Relaxed structures from a DFT study of one CO2 molecule in organosilicate glass (SiCOH) with one methyl group to each Si (modelled as Si22C22O33H66)

They can include metastable forms, forms that only their symmetry keeps from distorting, and reference structures, such as a clean host or a free molecule. Many lattices were held, and may come from another functional. Learned potentials proposed many of the starting structures, and made any amorphous part.

A cell of the film (22 C, 66 H, 33 O and 22 Si atoms), relaxed in r2SCAN+rVV10:
143
Lattice="11.8319 -0.1017 0.5703 -0.1065 12.2159 -0.0664 0.5727 -0.072 11.2829" pbc="T T T"
H 6.284 5.343 0.278
H 1.736 7.768 0.291
Si 1.743 1.04 0.439
O 8.767 7.869 0.395
H 8.273 3.489 0.504
O 5.24 1.943 0.598
H 2.715 6.312 0.575
O 1.125 11.734 0.667
H 4.923 6.359 0.753
H 11.378 1.998 0.885
O 11.689 5.148 0.896
C 1.994 7.001 1.028
C 5.566 5.536 1.083
H 4.947 4.641 1.21
Si 7.461 11.403 1.224
H 3.264 9.761 1.532
O 7.295 9.807 1.459
H 9.899 11.554 1.494
Si 0.501 6.076 1.576
O 0.057 9.572 1.727
H 9.218 0.901 1.847
O 2.179 1.756 1.838
Si 8.157 8.474 1.764
H 2.488 7.486 1.875
C 9.028 12.039 1.946
O 6.146 12.116 1.887
Si 5.743 1.435 2.049
Si 1.086 10.799 2.002
C 2.794 10.229 2.403
O 6.962 2.357 2.539
O 7.186 7.414 2.469
Si 6.432 5.992 2.64
H 9.978 3.219 2.718
O 0.907 5.007 2.732
O 11.193 6.967 2.74
H 3.425 11.081 2.689
O 9.359 8.866 2.776
H 9.069 11.851 3.024
O 4.506 1.507 3.094
O 7.539 4.882 3.057
Si 2.969 2 3.223
Si 10.892 8.504 3.166
H 2.815 9.516 3.234
O 0.456 11.697 3.214
Si 7.689 3.358 3.616
O 2.959 3.575 3.595
C 9.505 3.019 3.687
O 5.409 6.127 3.889
H 5.604 10.502 3.872
H 9.73 1.988 3.973
Si 1.918 4.777 3.979
O 2.793 6.129 4.238
O 2.259 1.174 4.417
H 9.976 3.692 4.413
H 6.974 9.599 4.529
Si 1.114 0.044 4.701
H 0.367 8.731 4.659
C 6.117 10.227 4.798
Si 4.232 6.511 4.92
C 11.139 8.713 4.973
H 5.732 3.234 5.081
C 6.811 3.126 5.233
O 4.231 8.117 5.176
H 0.263 3.521 5.281
H 10.791 9.692 5.318
H 6.497 11.145 5.257
O 1.665 11.013 5.423
C 0.948 4.348 5.483
H 10.594 7.942 5.525
H 6.987 2.117 5.626
H 11.015 1.422 5.689
H 0.352 5.208 5.813
H 7.124 3.845 5.995
Si 5.006 9.328 5.951
C 11.573 0.668 6.251
H 1.597 4.05 6.312
H 8.301 7.596 6.325
H 4.349 4.526 6.387
H 7.52 6.019 6.372
H 9.283 6.126 6.439
C 4.43 5.61 6.516
H 1.887 8.044 6.464
H 10.864 -0.103 6.569
O 3.893 10.307 6.614
C 8.354 6.599 6.776
Si 2.28 10.449 6.827
H 5.397 5.821 6.984
H 11.974 1.147 7.15
H 9.999 3.936 7.1
H 0.43 8.819 7.094
H 3.654 5.919 7.223
O 5.875 8.71 7.183
C 1.522 8.791 7.179
H 7.621 12.085 7.196
H 8.679 2.828 7.493
C 9.635 3.225 7.848
H 10.35 2.4 7.889
H 8.94 11.172 7.944
H 2.605 0.411 8.01
H 1.672 5.862 8.108
C 8.21 11.971 8.112
H 1.764 8.447 8.19
C 1.978 11.688 8.165
H 0.909 11.906 8.264
H 8.862 0.685 8.35
H 4.535 2.729 8.441
Si 8.308 6.732 8.618
Si 5.963 8.653 8.809
H 2.004 4.328 8.921
C 1.788 5.388 9.088
O 9.568 7.669 9.062
H 2.333 11.34 9.139
H 5.999 3.386 9.192
O 6.921 7.388 9.15
H 3.764 7.608 9.211
C 5.009 2.965 9.4
O 8.412 5.284 9.351
O 6.638 10.006 9.382
H 11.487 9.961 9.412
Si 9.462 4.035 9.501
Si 7.144 11.53 9.544
H 2.653 5.835 9.584
C 4.336 8.439 9.631
H 3.735 9.351 9.553
O 5.969 0.307 9.724
H 4.419 3.751 9.885
O 10.922 4.617 9.932
H 0.631 1.431 10.006
C 10.938 9.809 10.345
Si 10.357 8.07 10.431
H 10.106 10.52 10.365
Si 5.111 1.467 10.464
H 7.891 2.49 10.636
Si 12.066 5.517 10.617
O 11.65 7.093 10.591
H 1.309 2.933 10.672
H 4.496 8.238 10.694
O 3.632 0.872 10.773
C 8.887 2.896 10.825
C 0.973 1.924 10.921
H 9.578 2.051 10.928
O 8.021 11.642 10.909
H 11.619 10.041 11.17

A cell of the film (22 C, 66 H, 33 O and 22 Si atoms), relaxed in r2SCAN+rVV10:
143
Lattice="11.8319 -0.1017 0.5703 -0.1065 12.2159 -0.0664 0.5727 -0.072 11.2829" pbc="T T T"
H 1.742 7.495 0.221
H 6.3 5.527 0.289
O 8.805 7.837 0.404
Si 1.72 0.957 0.489
H 2.644 5.987 0.479
H 4.944 6.578 0.695
O 5.208 1.824 0.752
H 11.322 1.829 0.846
H 8.284 4.285 0.809
O 11.575 4.993 0.817
H 3.31 9.482 0.794
C 1.97 6.711 0.947
O 1.149 11.688 0.891
C 5.529 5.719 1.04
H 4.864 4.85 1.085
Si 7.336 11.241 1.29
H 9.791 11.538 1.436
Si 0.435 5.875 1.508
O 7.288 9.649 1.616
H 9.029 0.852 1.778
O 2.127 1.832 1.802
H 2.504 7.16 1.788
Si 8.254 8.363 1.835
O 0.236 9.394 1.765
C 3.116 9.867 1.8
C 8.906 11.989 1.896
Si 1.403 10.506 1.988
H 3.821 10.69 1.976
O 6.059 11.967 2.022
Si 5.645 1.285 2.212
H 3.348 9.084 2.529
H 9.59 3.672 2.626
O 7.429 7.189 2.563
O 0.796 4.804 2.678
Si 6.232 6.093 2.695
O 11.185 6.826 2.675
O 6.836 2.206 2.773
O 9.495 8.819 2.778
H 8.978 11.832 2.978
O 4.347 1.35 3.191
Si 2.856 1.993 3.233
Si 11.011 8.364 3.169
O 6.808 4.78 3.442
O 1.224 11.088 3.491
C 9.274 3.42 3.643
O 2.942 3.567 3.61
H 5.599 9.886 3.613
O 5.079 6.719 3.652
Si 7.435 3.325 3.814
H 9.755 2.478 3.922
Si 1.789 4.686 3.959
O 2.556 6.105 4.209
H 10.794 0.679 4.344
H 9.67 4.202 4.303
O 1.986 1.272 4.384
H 6.763 8.903 4.506
H 0.53 8.438 4.643
C 6.044 9.722 4.597
Si 1.06 -0.032 4.717
Si 3.976 6.62 4.838
H 6.592 10.633 4.868
C 11.298 8.473 4.984
C 11.112 0.334 5.333
C 0.804 4.192 5.435
O 3.767 8.133 5.401
H 10.992 9.435 5.403
H 5.85 2.566 5.546
C 6.917 2.812 5.518
H 10.738 7.689 5.501
H 10.375 11.698 5.542
H 7.467 1.91 5.816
H 11.971 3.26 5.752
H 4.652 4.468 5.817
Si 4.775 9.342 5.863
H 10.92 1.135 6.055
O 1.398 11.595 6.091
C 4.482 5.48 6.196
H 8.447 7.654 6.222
O 3.876 10.651 6.151
H 3.668 1.511 6.282
H 7.11 3.582 6.271
H 1.447 3.868 6.26
H 7.513 6.159 6.316
H 12.02 4.925 6.36
H 9.275 6.097 6.403
H 5.399 5.816 6.691
C 8.395 6.675 6.709
H 3.699 5.428 6.96
Si 2.779 11.526 6.982
O 5.546 8.879 7.221
H 7.318 11.506 7.222
C 3.562 1.018 7.253
H 9.543 3.289 7.375
H 4.546 0.978 7.728
H 2.901 1.63 7.878
H 1.617 5.768 8.047
H 8.485 10.46 8.047
C 7.922 11.397 8.13
H 8.746 0.005 8.229
H 8.277 2.383 8.222
C 9.259 2.854 8.34
H 1.982 9.698 8.423
Si 8.334 6.843 8.546
H 9.987 2.071 8.582
C 2.391 10.701 8.587
H 4.543 3.059 8.745
H 1.795 4.168 8.784
Si 5.722 8.605 8.808
C 1.683 5.236 9.002
O 7.046 7.697 9.022
O 9.659 7.634 9.059
H 4.389 6.631 9.192
H 3.33 8.056 9.182
H 3.287 10.621 9.212
H 1.65 11.27 9.157
O 8.265 5.375 9.253
H 11.442 9.98 9.404
H 2.582 5.578 9.515
C 4.304 7.678 9.5
O 5.907 10.025 9.59
Si 6.84 11.36 9.621
O 5.981 0.456 9.721
H 5.911 3.626 9.716
Si 9.246 4.13 9.681
C 4.937 3.125 9.761
O 10.772 4.691 9.828
H 0.557 1.076 10.044
H 4.27 3.773 10.342
Si 10.408 8.041 10.447
C 10.94 9.795 10.359
H 10.073 10.463 10.411
H 1.205 2.67 10.493
Si 5.075 1.486 10.591
Si 11.992 5.453 10.556
O 11.701 7.06 10.616
H 4.338 7.703 10.591
O 3.62 0.787 10.828
C 0.906 1.692 10.88
O 7.757 11.367 10.965
H 11.634 10.052 11.166
C 8.732 3.45 11.315
H 7.698 3.099 11.352
H 9.381 2.606 11.578
